Relaxed crystal structures

AgInS2 (I-42d), relaxed in PBE:
{"group": "I-42d", "cell": {"a": 5.927, "c": 11.5}, "sites": [["Ag", "4a", 0, 0, 0], ["In", "4b", 0, 0, 0.5], ["S", "8d", 0.2593, 0.25, 0.125]]}

AgFeS2 (I-42d), relaxed in PBE:
{"group": "I-42d", "cell": {"a": 5.627, "c": 10.44}, "sites": [["Ag", "4a", 0, 0, 0], ["Fe", "4b", 0, 0, 0.5], ["S", "8d", 0.2987, 0.25, 0.125]]}

Ag2GeS3 (Cmc21), relaxed in PBE:
{"group": "Cmc2_1", "cell": {"a": 11.971, "b": 7.045, "c": 6.542}, "sites": [["Ag", "8b", 0.158, 0.3452, 0.02], ["Ge", "4a", 0, 0.1616, 0.49], ["S", "8b", 0.1561, 0.3097, 0.4061], ["S", "4a", 0, 0.1434, 0.8544]]}

Ag2MoS4 (I-42m), relaxed in PBE:
{"group": "I-42m", "cell": {"a": 5.897, "c": 11.488}, "sites": [["Mo", "2a", 0, 0, 0], ["Ag", "4c", 0, 0.5, 0], ["S", "8i", 0.212, 0.212, 0.1212]]}

AgS2 (Pa-3), relaxed in PBE:
{"group": "Pa-3", "cell": {"a": 6.243}, "sites": [["Ag", "4a", 0, 0, 0], ["S", "8c", 0.4064, 0.4064, 0.4064]]}

AgS4 (C2/c), relaxed in PBE:
{"group": "I2/a", "cell": {"a": 27.133, "b": 7.577, "c": 6.285, "beta": 107.1}, "sites": [["Ag", "8f", 1.0032, 0.2117, 0.2255], ["S", "8f", 0.0533, 0.037, 0.892], ["S", "8f", 0.107, 0.0023, 0.7045], ["S", "8f", 0.1687, 0.8841, 0.921], ["S", "8f", 0.2223, 0.0779, 0.082]]}

S (P3121), no spin, relaxed in PBE:
{"group": "P3_121", "cell": {"a": 5.221, "c": 4.42}, "sites": [["S", "3a", 0.162, 0, "1/3"]]}

Ag3S8 (R-3), relaxed in PBE:
{"group": "R-3", "cell": {"a": 8.805, "c": 10.482}, "sites": [["Ag", "9e", 0.5, 0, 0], ["S", "6c", 0, 0, 0.4037], ["S", "18f", 0.2262, -0.0444, -0.1326]]}

AgS2 (Pnnm), relaxed in PBE:
{"group": "Pnnm", "cell": {"a": 4.988, "b": 6.27, "c": 3.959}, "sites": [["Ag", "2a", 0, 0, 0], ["S", "4g", 0.1629, 0.4037, 0]]}

AgCrS2 (C2/m), relaxed in PBE:
{"group": "C2/m", "cell": {"a": 14.779, "b": 3.535, "c": 6.024, "beta": 98.05}, "sites": [["Ag", "2a", 0, 0, 0], ["Ag", "2d", 0, 0.5, 0.5], ["Cr", "4i", 0.2498, 0, 0.7447], ["S", "4i", 0.1639, 0, 0.0555], ["S", "4i", 0.3387, 0, 0.4439]]}
